Relaxed structures: P213 PtAl(110) on R-3 Ba2BiSbO6(11-20)

3 cells of PtAl(110) on 2 of Ba2BiSbO6(11-20), with [1-11] along [2-201]; the film is strained by +1.7% and +0.4% in the plane and −0.8% along its normal. The learned potential PET-MAD placed the film on the substrate, for up to three pairs of terminations. DFT then relaxed up to 6 Å on each side of the interface, with the rest of the substrate held and the rest of the film rigid, and the same atoms of each slab alone.

The interface (48 Al, 24 Ba, 12 Bi, 72 O, 48 Pt and 12 Sb atoms), relaxed in r2SCAN+rVV10:
216
Lattice="-0.1034 8.5416 0 -12.0289 0 0 0 0 44.8" pbc="T T F"
O -6.734 4.296 6.541
O -0.72 4.296 6.541
O -10.361 0.005 6.609
O -4.347 0.005 6.609
Bi -8.577 4.273 7.393
Bi -2.563 4.273 7.393
Ba -11.696 2.189 7.605
Ba -5.681 2.189 7.605
Ba -11.764 6.415 7.647
Ba -5.749 6.415 7.647
Sb -8.898 0.03 7.819
Sb -2.883 0.03 7.819
O -8.757 2.019 7.756
O -2.742 2.019 7.756
O -8.836 6.58 7.861
O -2.821 6.58 7.861
O -7.04 0.059 8.435
O -1.025 0.059 8.435
O -10.673 4.189 9.344
O -7.597 4.21 9.308
O -4.659 4.189 9.344
O -1.582 4.21 9.308
O -9.928 0.081 9.473
O -3.914 0.081 9.473
O -12.089 6.307 10.476
O -6.074 6.307 10.476
Bi -11.941 0.001 10.717
Bi -5.927 0.001 10.717
Ba -9.03 2.316 10.67
Ba -3.016 2.316 10.67
Sb -6.08 4.313 10.675
Sb -0.066 4.313 10.675
Ba -9.093 6.304 10.656
Ba -3.079 6.304 10.656
O -6.088 2.329 10.908
O -0.073 2.329 10.908
O -7.613 4.459 11.952
O -1.599 4.459 11.952
O -10.823 4.488 12.239
O -4.809 4.488 12.239
O -10.382 8.325 12.197
O -4.368 8.325 12.197
O -7.578 8.354 12.485
O -1.563 8.354 12.485
O -9.025 1.977 13.447
O -3.011 1.977 13.447
Sb -9.022 0 13.735
Sb -3.007 0 13.735
Ba -6.05 2.129 13.735
Ba -0.035 2.129 13.735
Bi -9.073 4.271 13.735
Bi -3.059 4.271 13.735
Ba -12.097 6.413 13.735
Ba -6.083 6.413 13.735
O -9.122 6.564 14.022
O -3.107 6.564 14.022
O -10.569 0.188 14.985
O -4.555 0.188 14.985
O -7.323 4.054 15.23
O -1.309 4.054 15.23
O -7.765 0.217 15.272
O -1.75 0.217 15.272
O -10.533 4.083 15.518
O -4.519 4.083 15.518
O -12.084 6.248 16.48
O -6.07 6.248 16.48
Bi -6.014 0 16.768
Bi 0 0 16.768
Ba -9.038 2.142 16.768
Ba -3.024 2.142 16.768
Sb -6.066 4.271 16.768
Sb -0.052 4.271 16.768
Ba -9.108 6.4 16.768
Ba -3.094 6.4 16.768
O -6.063 2.294 17.055
O -0.048 2.294 17.055
O -7.613 4.459 18.018
O -1.599 4.459 18.018
O -10.823 4.488 18.305
O -4.809 4.488 18.305
O -10.382 8.325 18.263
O -4.368 8.325 18.263
O -7.578 8.354 18.551
O -1.563 8.354 18.551
O -9.044 1.986 19.449
O -2.929 1.966 19.496
Ba -12.05 6.442 19.704
Ba -6.108 6.461 19.744
Sb -8.98 0.005 19.83
Sb -2.961 0.004 19.801
Ba -6.042 2.014 19.837
Ba -12.052 2.127 19.836
Bi -9.04 4.187 19.777
Bi -3.12 4.191 19.801
O -3.013 6.555 19.963
O -9.077 6.572 20.106
O -10.454 0.257 21.117
O -4.337 0.119 21.19
O -7.539 0.299 21.217
O -1.504 0.259 21.393
O -7.584 3.828 21.384
O -4.771 3.703 21.473
O -1.614 4.024 21.534
O -10.812 3.951 21.635
O -6.258 6.11 22.306
O -12.011 6.36 22.306
Ba -3.073 6.503 22.524
Ba -9.173 6.11 22.713
Ba -9.045 2.04 22.777
Sb -6.056 4.228 22.907
Sb -0.233 4.41 22.911
Bi -0.125 8.463 22.989
Ba -3.056 2.143 23.092
Bi -6.175 8.232 23.15
O -0.274 2.24 23.612
O -8.25 8.276 23.822
O -4.234 4.717 23.852
O -5.545 1.722 24.058
O -1.833 7.941 24.224
O -10.249 3.838 24.446
Al -11.639 2.758 25.195
Al -4.04 5.258 25.477
Al -8.149 8.219 25.552
Al -5.497 1.629 25.815
Pt -1.475 4.684 25.931
Al -1.523 7.341 25.865
Al -9.554 4.4 25.979
Pt -5.598 7.406 26.007
Pt -9.555 1.601 26.242
Pt -7.191 3.465 26.635
Pt -11.216 6.384 26.631
Pt -3.202 0.647 26.653
Pt -0.016 0.687 26.913
Pt -8.164 6.23 26.94
Pt -4.083 3.402 27.032
Al -1.729 2.587 27.455
Pt -11.336 3.55 27.627
Al -5.819 5.385 27.581
Pt -3.328 6.429 27.589
Pt -7.197 0.709 27.662
Al -9.834 8.176 27.678
Al -0.933 5.518 28.238
Al -8.873 2.705 28.333
Al -4.958 8.376 28.293
Al -1.894 8.401 28.645
Al -5.858 2.679 28.694
Al -9.939 5.512 28.692
Al -11.499 1.597 29.334
Al -3.486 4.443 29.347
Al -7.534 7.276 29.328
Pt -3.441 1.794 29.374
Pt -7.53 4.654 29.378
Pt -11.6 7.491 29.377
Pt -9.095 0.704 29.946
Pt -1.107 3.554 29.924
Pt -5.138 6.381 29.928
Pt -6.094 0.709 30.39
Pt -10.162 3.567 30.39
Pt -2.165 6.418 30.36
Pt -1.234 0.729 31.034
Al -7.734 2.671 31.019
Pt -5.278 3.576 31.034
Al -11.778 5.519 31.019
Pt -9.322 6.424 31.034
Al -3.793 8.366 31.019
Al -2.888 2.683 31.664
Al -6.932 5.531 31.664
Al -10.976 8.378 31.664
Al -11.905 2.691 32.101
Al -3.92 5.538 32.101
Al -7.964 8.385 32.101
Al -5.473 1.606 32.744
Pt -9.505 1.803 32.728
Al -9.517 4.453 32.744
Pt -1.52 4.65 32.728
Al -1.532 7.301 32.744
Pt -5.564 7.497 32.728
Pt -3.083 0.711 33.348
Pt -7.127 3.558 33.348
Pt -11.172 6.405 33.348
Pt -0.076 0.743 33.791
Pt -4.12 3.59 33.791
Pt -8.164 6.437 33.791
Pt -7.269 0.728 34.428
Al -1.715 2.693 34.441
Pt -11.313 3.575 34.428
Al -5.759 5.54 34.441
Pt -3.329 6.422 34.428
Al -9.803 8.387 34.441
Al -8.927 2.647 35.082
Al -0.942 5.494 35.082
Al -4.986 8.341 35.082
Al -5.878 2.684 35.458
Al -9.922 5.531 35.458
Al -1.937 8.378 35.458
Pt -3.491 1.817 35.993
Pt -7.535 4.664 35.993
Pt -11.579 7.512 35.993
Al -11.484 1.692 36.276
Al -3.499 4.54 36.276
Al -7.544 7.387 36.276
Pt -9.101 0.733 36.91
Pt -1.117 3.58 36.91
Pt -5.161 6.427 36.91
Pt -5.991 0.752 37.148
Pt -10.036 3.599 37.148
Pt -2.051 6.446 37.148
Al -7.724 2.633 37.73
Al -11.769 5.48 37.73
Al -3.784 8.327 37.73
Pt -1.328 0.735 37.772
Pt -5.373 3.582 37.772
Pt -9.417 6.429 37.772
Al -2.999 2.649 38.281
Al -7.044 5.496 38.281
Al -11.088 8.344 38.281

The strained slab of P213 PtAl(110) alone (48 Al and 48 Pt atoms), relaxed in r2SCAN+rVV10:
96
Lattice="-0.1034 8.5416 0 -12.0289 0 0 0 0 25.92" pbc="T T F"
Al -11.884 2.788 6.533
Al -3.9 5.635 6.533
Al -7.944 8.482 6.533
Al -5.37 1.547 7.133
Pt -9.519 1.822 7.082
Al -9.414 4.394 7.133
Pt -1.534 4.669 7.082
Al -1.429 7.241 7.133
Pt -5.579 7.516 7.082
Pt -3.045 0.557 7.697
Pt -7.089 3.404 7.697
Pt -11.133 6.251 7.697
Pt -0.042 0.687 7.967
Pt -4.086 3.534 7.966
Pt -8.13 6.381 7.967
Al -1.776 2.583 8.595
Al -5.82 5.431 8.595
Al -9.864 8.278 8.595
Pt -7.237 0.676 8.845
Pt -11.281 3.523 8.845
Pt -3.296 6.37 8.845
Al -8.861 2.64 9.376
Al -0.876 5.487 9.376
Al -4.92 8.334 9.376
Al -5.83 2.689 9.767
Al -9.874 5.537 9.767
Al -1.889 8.384 9.767
Al -11.474 1.541 10.421
Pt -3.481 1.771 10.416
Al -3.489 4.388 10.421
Pt -7.525 4.618 10.416
Al -7.533 7.235 10.421
Pt -11.569 7.465 10.416
Pt -9.088 0.664 11.025
Pt -1.103 3.511 11.025
Pt -5.147 6.358 11.025
Pt -6.086 0.679 11.489
Pt -10.13 3.527 11.489
Pt -2.145 6.374 11.489
Pt -1.221 0.696 12.112
Al -7.721 2.638 12.098
Pt -5.265 3.543 12.112
Al -11.765 5.485 12.098
Pt -9.309 6.391 12.112
Al -3.781 8.332 12.098
Al -2.875 2.65 12.742
Al -6.92 5.497 12.742
Al -10.964 8.345 12.742
Al -11.892 2.658 13.179
Al -3.907 5.505 13.179
Al -7.951 8.352 13.179
Al -5.46 1.573 13.823
Pt -9.492 1.77 13.806
Al -9.504 4.42 13.823
Pt -1.508 4.617 13.806
Al -1.519 7.267 13.823
Pt -5.552 7.464 13.806
Pt -3.071 0.678 14.427
Pt -7.115 3.525 14.427
Pt -11.159 6.372 14.427
Pt -0.063 0.71 14.87
Pt -4.107 3.557 14.87
Pt -8.152 6.404 14.87
Pt -7.257 0.695 15.507
Al -1.702 2.659 15.52
Pt -11.301 3.542 15.507
Al -5.746 5.507 15.52
Pt -3.316 6.389 15.507
Al -9.791 8.354 15.52
Al -8.914 2.614 16.16
Al -0.929 5.461 16.16
Al -4.973 8.308 16.16
Al -5.865 2.651 16.536
Al -9.909 5.498 16.536
Al -1.924 8.345 16.536
Pt -3.478 1.784 17.071
Pt -7.522 4.631 17.071
Pt -11.567 7.478 17.071
Al -11.472 1.659 17.354
Al -3.487 4.506 17.354
Al -7.531 7.354 17.354
Pt -9.088 0.7 17.989
Pt -1.104 3.547 17.989
Pt -5.148 6.394 17.989
Pt -5.979 0.718 18.227
Pt -10.023 3.566 18.227
Pt -2.038 6.413 18.227
Al -7.712 2.599 18.808
Al -11.756 5.447 18.808
Al -3.771 8.294 18.808
Pt -1.316 0.702 18.851
Pt -5.36 3.549 18.851
Pt -9.404 6.396 18.851
Al -2.987 2.616 19.359
Al -7.031 5.463 19.359
Al -11.075 8.31 19.359

The interface (48 Al, 24 Ba, 12 Bi, 72 O, 48 Pt and 12 Sb atoms), relaxed in r2SCAN+rVV10:
216
Lattice="-0.1034 8.5416 0 -12.0289 0 0 0 0 44.8" pbc="T T F"
O -11.348 4.296 6.619
O -5.334 4.296 6.619
O -7.792 8.514 6.658
O -1.778 8.514 6.658
Bi -9.514 4.289 7.494
Bi -3.5 4.289 7.494
Ba -6.373 2.16 7.591
Ba -0.358 2.16 7.591
Ba -6.419 6.386 7.667
Ba -0.404 6.386 7.667
O -9.287 2.007 7.799
O -3.272 2.007 7.799
Sb -9.132 0.021 7.887
Sb -3.117 0.021 7.887
O -9.387 6.573 7.951
O -3.373 6.573 7.951
O -11.002 0.048 8.467
O -4.987 0.048 8.467
O -7.334 4.133 9.196
O -1.319 4.133 9.196
O -10.436 4.222 9.475
O -4.422 4.222 9.475
O -8.119 0.083 9.554
O -2.105 0.083 9.554
O -6.091 6.296 10.478
O -0.076 6.296 10.478
Bi -6.057 0.004 10.721
Bi -0.042 0.004 10.721
Ba -9.053 2.303 10.707
Ba -3.039 2.303 10.707
Sb -6.076 4.305 10.675
Sb -0.062 4.305 10.675
Ba -9.137 6.33 10.729
Ba -3.122 6.33 10.729
O -12.019 2.326 10.938
O -6.004 2.326 10.938
O -7.613 4.459 11.954
O -1.599 4.459 11.954
O -10.823 4.488 12.241
O -4.809 4.488 12.241
O -10.382 8.325 12.199
O -4.368 8.325 12.199
O -7.578 8.354 12.487
O -1.563 8.354 12.487
O -9.025 1.977 13.449
O -3.011 1.977 13.449
Sb -9.022 0 13.736
Sb -3.007 0 13.736
Ba -6.05 2.129 13.736
Ba -0.035 2.129 13.736
Bi -9.073 4.271 13.736
Bi -3.059 4.271 13.736
Ba -12.097 6.413 13.736
Ba -6.083 6.413 13.736
O -9.122 6.564 14.024
O -3.107 6.564 14.024
O -10.569 0.188 14.986
O -4.555 0.188 14.986
O -7.323 4.054 15.232
O -1.309 4.054 15.232
O -7.765 0.217 15.274
O -1.75 0.217 15.274
O -10.533 4.083 15.52
O -4.519 4.083 15.52
O -12.084 6.248 16.482
O -6.07 6.248 16.482
Bi -6.014 0 16.77
Bi 0 0 16.77
Ba -9.038 2.142 16.77
Ba -3.024 2.142 16.77
Sb -6.066 4.271 16.77
Sb -0.052 4.271 16.77
Ba -9.108 6.4 16.77
Ba -3.094 6.4 16.77
O -6.063 2.294 17.057
O -0.048 2.294 17.057
O -7.613 4.459 18.019
O -1.599 4.459 18.019
O -10.823 4.488 18.307
O -4.809 4.488 18.307
O -10.382 8.325 18.265
O -4.368 8.325 18.265
O -7.578 8.354 18.553
O -1.563 8.354 18.553
O -9.036 1.862 19.716
O -3.083 1.899 19.652
Ba -6.104 2.109 19.744
Ba -12.02 1.921 19.791
Bi -9.128 4.313 19.807
Bi -3.079 4.353 19.789
O -9.093 6.445 19.805
Ba -6.138 6.397 19.771
Sb -9.14 8.425 19.805
Sb -3.137 8.462 19.811
Ba -12.102 6.432 19.929
O -3.188 6.48 19.942
O -4.831 8.481 21.049
O -10.669 8.424 21.066
O -7.867 8.377 21.339
O -10.591 4.546 21.416
O -7.145 4.646 21.446
O -1.919 8.503 21.352
O -1.364 4.607 21.59
O -4.472 4.313 21.761
O -6.361 2.103 22.346
Ba -2.949 2.249 22.393
O -11.938 2.272 22.361
Ba -9.131 2.043 22.514
Bi -5.993 0.066 22.84
Ba -9.15 6.394 22.756
Ba -3.046 6.38 22.931
Sb -6.09 4.055 23.03
Sb -12.032 4.172 22.983
Bi -0.126 0.327 23.433
O -8.172 4.125 23.742
O -0.342 6.592 23.679
O -4.051 0.452 23.757
O -5.723 6.013 23.837
O -10.049 0.106 24.062
O -1.753 3.619 24.178
Al -4.032 1.037 25.376
Al -8.102 3.951 25.438
Al -0.086 6.611 25.403
Al -5.648 5.932 25.626
Al -9.583 0.112 25.772
Al -1.575 3.042 25.807
Pt -5.564 3.185 25.771
Pt -1.537 0.333 25.951
Pt -9.715 5.957 26.153
Pt -7.309 7.761 26.497
Pt -11.279 2.038 26.571
Pt -3.349 4.926 26.587
Pt -8.205 1.959 26.855
Pt -4.228 7.685 26.909
Pt -0.17 4.803 26.986
Al -5.857 1.176 27.452
Pt -3.357 2.117 27.519
Pt -7.346 4.975 27.538
Al -1.91 6.808 27.506
Al -9.851 3.884 27.551
Pt -11.452 7.804 27.57
Al -0.957 1.244 28.224
Al -5.038 4.044 28.155
Al -8.975 6.965 28.248
Al -9.943 1.219 28.61
Al -1.987 4.082 28.612
Al -6.003 6.947 28.585
Al -7.578 2.99 29.249
Al -3.544 0.147 29.263
Pt -7.552 0.36 29.277
Pt -11.604 3.183 29.305
Al -11.618 5.842 29.303
Pt -3.629 6.043 29.306
Pt -5.186 2.095 29.851
Pt -9.223 4.945 29.853
Pt -1.25 7.798 29.856
Pt -2.214 2.12 30.304
Pt -6.238 4.961 30.294
Pt -10.294 7.807 30.312
Al -11.819 1.22 30.944
Al -3.835 4.067 30.944
Al -7.879 6.915 30.944
Pt -9.363 2.125 30.959
Pt -1.378 4.973 30.959
Pt -5.422 7.82 30.959
Al -6.974 1.232 31.589
Al -11.018 4.079 31.589
Al -3.033 6.927 31.589
Al -3.961 1.24 32.026
Al -8.005 4.087 32.026
Al -12.049 6.934 32.026
Al -9.558 0.155 32.669
Pt -1.562 0.352 32.653
Al -1.573 3.002 32.669
Pt -5.606 3.199 32.653
Al -5.617 5.849 32.669
Pt -9.65 6.046 32.653
Pt -11.213 2.107 33.274
Pt -3.228 4.954 33.274
Pt -7.272 7.802 33.274
Pt -8.206 2.139 33.716
Pt -0.221 4.986 33.716
Pt -4.265 7.833 33.716
Al -5.801 1.241 34.366
Pt -3.37 2.124 34.354
Al -9.845 4.089 34.366
Pt -7.414 4.971 34.354
Al -1.86 6.936 34.366
Pt -11.458 7.819 34.354
Al -0.983 1.196 35.007
Al -5.027 4.043 35.007
Al -9.071 6.89 35.007
Al -9.963 1.233 35.383
Al -1.978 4.08 35.383
Al -6.022 6.927 35.383
Pt -7.577 0.366 35.918
Pt -11.621 3.213 35.918
Pt -3.636 6.06 35.918
Al -3.541 0.241 36.201
Al -7.585 3.088 36.201
Al -11.629 5.936 36.201
Pt -5.202 2.129 36.835
Pt -9.246 4.976 36.835
Pt -1.261 7.823 36.835
Pt -2.092 2.148 37.074
Pt -6.136 4.995 37.074
Pt -10.18 7.842 37.074
Al -11.81 1.182 37.655
Pt -9.458 2.131 37.697
Al -3.825 4.029 37.655
Pt -1.473 4.978 37.697
Al -7.869 6.876 37.655
Pt -5.517 7.825 37.697
Al -7.085 1.198 38.206
Al -11.129 4.045 38.206
Al -3.144 6.892 38.206

The interface (48 Al, 24 Ba, 12 Bi, 72 O, 48 Pt and 12 Sb atoms), relaxed in r2SCAN+rVV10:
216
Lattice="-0.1034 8.5416 0 -12.0289 0 0 0 0 44.8" pbc="T T F"
O -6.734 4.296 6.718
O -0.72 4.296 6.718
O -10.361 0.005 6.787
O -4.347 0.005 6.787
Bi -8.577 4.273 7.571
Bi -2.563 4.273 7.571
Ba -11.696 2.189 7.783
Ba -5.681 2.189 7.783
Ba -11.764 6.415 7.824
Ba -5.749 6.415 7.824
O -8.757 2.019 7.933
O -2.742 2.019 7.933
Sb -8.898 0.03 7.996
Sb -2.883 0.03 7.996
O -8.836 6.58 8.039
O -2.821 6.58 8.039
O -7.04 0.059 8.613
O -1.025 0.059 8.613
O -10.673 4.189 9.521
O -7.597 4.21 9.485
O -4.659 4.189 9.521
O -1.582 4.21 9.485
O -9.928 0.081 9.65
O -3.914 0.081 9.65
O -12.089 6.307 10.654
O -6.074 6.307 10.654
Ba -9.03 2.316 10.847
Ba -3.016 2.316 10.847
Ba -9.093 6.304 10.834
Ba -3.079 6.304 10.834
Bi -11.941 0.001 10.895
Bi -5.927 0.001 10.895
Sb -6.08 4.313 10.853
Sb -0.066 4.313 10.853
O -6.088 2.329 11.085
O -0.073 2.329 11.085
O -7.613 4.459 12.129
O -1.599 4.459 12.129
O -10.823 4.488 12.417
O -4.809 4.488 12.417
O -10.382 8.325 12.375
O -4.368 8.325 12.375
O -7.578 8.354 12.662
O -1.563 8.354 12.662
O -9.025 1.977 13.625
O -3.011 1.977 13.625
Sb -9.022 0 13.912
Sb -3.007 0 13.912
Ba -6.05 2.129 13.912
Ba -0.035 2.129 13.912
Bi -9.073 4.271 13.912
Bi -3.059 4.271 13.912
Ba -12.097 6.413 13.912
Ba -6.083 6.413 13.912
O -9.122 6.564 14.2
O -3.107 6.564 14.2
O -10.569 0.188 15.162
O -4.555 0.188 15.162
O -7.765 0.217 15.45
O -1.75 0.217 15.45
O -7.323 4.054 15.408
O -1.309 4.054 15.408
O -10.533 4.083 15.695
O -4.519 4.083 15.695
O -12.084 6.248 16.658
O -6.07 6.248 16.658
Bi -6.014 0 16.945
Bi 0 0 16.945
Ba -9.038 2.142 16.945
Ba -3.024 2.142 16.945
Sb -6.066 4.271 16.945
Sb -0.052 4.271 16.945
Ba -9.108 6.4 16.945
Ba -3.094 6.4 16.945
O -6.063 2.294 17.233
O -0.048 2.294 17.233
O -7.613 4.459 18.195
O -1.599 4.459 18.195
O -10.382 8.325 18.441
O -4.368 8.325 18.441
O -10.823 4.488 18.483
O -4.809 4.488 18.483
O -7.578 8.354 18.728
O -1.563 8.354 18.728
O -8.934 1.967 19.745
O -3.102 1.962 19.721
Bi -9.104 4.255 19.917
Ba -6.023 2.116 20.008
Bi -3.073 4.266 19.978
Ba -6.069 6.418 20.049
Ba -0.09 6.47 19.969
Sb -9.088 8.52 19.967
Sb -3.102 8.525 19.975
Ba -0.077 2.034 20.092
O -9.106 6.518 20.12
O -3.05 6.528 20.165
O -4.513 0.033 21.279
O -10.377 0.141 21.33
O -7.526 0.098 21.423
O -1.716 0.21 21.461
O -4.787 4.264 21.552
O -1.532 3.929 21.706
O -7.6 4.276 21.733
O -10.84 3.787 21.783
O -0.077 6.222 22.564
Ba -3.138 2.135 22.827
Ba -8.992 2.191 22.836
O -6.038 2.255 22.811
Ba -9.102 6.362 22.774
Ba -3.172 6.498 22.825
O -6.085 6.301 22.922
Bi -6.096 0.082 23.09
Sb -6.079 4.255 23.111
Sb -0.107 4.344 23.192
Bi -12.09 8.302 23.466
O -12.038 2.038 24.157
O -4.17 4.449 24.176
O -8.129 8.328 24.154
O -10.297 4.628 24.294
O -2.003 8.182 24.568
Pt -1.967 4.343 25.244
Pt -6.198 6.78 25.308
Pt -10.281 1.285 25.467
Pt -7.071 4.073 25.732
Al -0.641 2.407 25.79
Al -4.583 4.99 25.818
Al -8.642 8.124 25.826
Pt -3.141 1.328 25.939
Al -9.617 4.686 25.924
Pt -11.043 7.074 25.906
Al -1.533 7.725 26.234
Al -5.473 2.123 26.367
Al -8.367 2.158 26.784
Al -0.323 5.065 26.834
Al -4.521 7.818 26.778
Pt -2.865 5.941 27.405
Pt -6.769 0.221 27.46
Pt -10.847 3.098 27.47
Al -2.854 3.255 27.488
Al -6.881 6.048 27.513
Al -10.798 0.356 27.639
Pt -1.151 1.198 28.016
Pt -5.23 4.069 28.113
Pt -9.228 6.882 28.092
Pt -8.225 4.113 28.461
Pt -0.245 6.957 28.55
Pt -4.186 1.244 28.585
Al -6.584 2.159 29.149
Al -10.605 5.003 29.147
Al -2.639 7.857 29.131
Pt -9.055 1.298 29.211
Pt -1.084 4.112 29.175
Pt -5.111 6.95 29.184
Al -11.479 2.16 29.818
Al -3.47 5.003 29.799
Al -7.515 7.838 29.799
Al -2.412 2.14 30.203
Al -6.482 4.988 30.219
Al -10.49 7.825 30.225
Pt -0.771 0.179 30.849
Pt -4.815 3.026 30.849
Pt -8.859 5.873 30.849
Al -4.803 0.376 30.865
Al -8.847 3.223 30.865
Al -0.863 6.07 30.865
Pt -7.197 1.262 31.504
Pt -11.241 4.11 31.504
Pt -3.256 6.957 31.504
Pt -10.2 1.264 31.918
Pt -2.215 4.111 31.918
Pt -6.259 6.958 31.918
Pt -3.028 1.253 32.57
Al -0.571 2.158 32.556
Pt -7.072 4.1 32.57
Al -4.615 5.005 32.556
Pt -11.116 6.947 32.57
Al -8.66 7.852 32.556
Al -5.426 2.152 33.191
Al -9.47 4.999 33.191
Al -1.485 7.846 33.191
Al -8.455 2.114 33.63
Al -0.47 4.962 33.63
Al -4.514 7.809 33.63
Pt -6.807 0.177 34.294
Al -10.824 0.4 34.298
Pt -10.851 3.025 34.294
Al -2.839 3.247 34.298
Pt -2.866 5.872 34.294
Al -6.883 6.094 34.298
Pt -1.184 1.295 34.891
Pt -5.228 4.142 34.891
Pt -9.273 6.989 34.891
Pt -4.152 1.238 35.253
Pt -8.196 4.086 35.253
Pt -0.211 6.933 35.253
Al -6.573 2.168 35.858
Al -10.617 5.015 35.858
Al -2.633 7.862 35.858
Pt -9.116 1.261 36.061
Pt -1.131 4.108 36.061
Pt -5.175 6.956 36.061
Al -11.458 2.103 36.768
Al -3.473 4.95 36.768
Al -7.517 7.797 36.768
Al -2.423 2.172 37.107
Al -6.467 5.019 37.107
Al -10.511 7.867 37.107
Pt -0.79 0.135 37.523
Pt -4.835 2.982 37.523
Pt -8.879 5.829 37.523
Al -4.762 0.392 37.666
Al -8.806 3.239 37.666
Al -0.822 6.086 37.666
Pt -7.068 1.354 38.071
Pt -11.112 4.201 38.071
Pt -3.127 7.048 38.071

The strained slab of P213 PtAl(110) alone (48 Al and 48 Pt atoms), relaxed in r2SCAN+rVV10:
96
Lattice="-0.1034 8.5416 0 -12.0289 0 0 0 0 25.92" pbc="T T F"
Pt -10.253 1.192 6.608
Pt -2.268 4.039 6.608
Pt -6.312 6.886 6.608
Al -0.588 2.196 6.998
Al -4.632 5.043 6.998
Al -8.676 7.89 6.998
Pt -2.998 1.338 7.175
Pt -7.042 4.186 7.175
Pt -11.086 7.033 7.175
Al -5.45 2.201 7.55
Al -9.494 5.048 7.55
Al -1.509 7.895 7.55
Al -8.432 2.245 7.925
Al -0.447 5.092 7.925
Al -4.491 7.939 7.925
Pt -6.842 0.327 8.589
Pt -10.886 3.174 8.589
Pt -2.901 6.022 8.589
Al -10.839 0.432 8.821
Al -2.855 3.28 8.821
Al -6.899 6.127 8.821
Pt -1.171 1.287 9.417
Pt -5.215 4.135 9.417
Pt -9.259 6.982 9.417
Pt -4.208 1.311 9.784
Pt -8.252 4.159 9.784
Pt -0.267 7.006 9.784
Pt -9.055 1.333 10.387
Al -6.591 2.206 10.381
Pt -1.07 4.181 10.387
Al -10.635 5.053 10.381
Pt -5.114 7.028 10.387
Al -2.65 7.9 10.381
Al -11.43 2.244 11.028
Al -3.445 5.091 11.028
Al -7.489 7.938 11.028
Al -2.434 2.218 11.484
Al -6.478 5.065 11.485
Al -10.523 7.912 11.485
Pt -0.77 0.244 12.098
Al -4.802 0.441 12.115
Pt -4.814 3.092 12.098
Al -8.846 3.288 12.115
Pt -8.858 5.939 12.098
Al -0.861 6.136 12.115
Pt -7.196 1.328 12.754
Pt -11.24 4.175 12.754
Pt -3.255 7.022 12.754
Pt -10.199 1.329 13.168
Pt -2.214 4.176 13.168
Pt -6.258 7.023 13.168
Pt -3.027 1.318 13.82
Al -0.57 2.223 13.806
Pt -7.071 4.165 13.82
Al -4.614 5.07 13.806
Pt -11.115 7.012 13.82
Al -8.659 7.918 13.806
Al -5.425 2.217 14.441
Al -9.469 5.064 14.441
Al -1.484 7.912 14.441
Al -8.454 2.18 14.88
Al -0.469 5.027 14.88
Al -4.513 7.874 14.88
Pt -6.806 0.243 15.544
Al -10.823 0.465 15.548
Pt -10.85 3.09 15.544
Al -2.838 3.312 15.548
Pt -2.865 5.937 15.544
Al -6.882 6.16 15.548
Pt -1.183 1.36 16.141
Pt -5.227 4.207 16.141
Pt -9.271 7.054 16.141
Pt -4.15 1.304 16.503
Pt -8.194 4.151 16.503
Pt -0.21 6.998 16.503
Al -6.572 2.233 17.108
Al -10.616 5.08 17.108
Al -2.632 7.927 17.108
Pt -9.115 1.327 17.311
Pt -1.13 4.174 17.311
Pt -5.174 7.021 17.311
Al -11.457 2.168 18.018
Al -3.472 5.015 18.018
Al -7.516 7.862 18.018
Al -2.422 2.238 18.357
Al -6.466 5.085 18.357
Al -10.51 7.932 18.357
Pt -0.789 0.2 18.773
Pt -4.833 3.047 18.773
Pt -8.878 5.894 18.773
Al -4.761 0.457 18.916
Al -8.805 3.304 18.916
Al -0.821 6.151 18.916
Pt -7.067 1.419 19.321
Pt -11.111 4.266 19.321
Pt -3.126 7.114 19.321
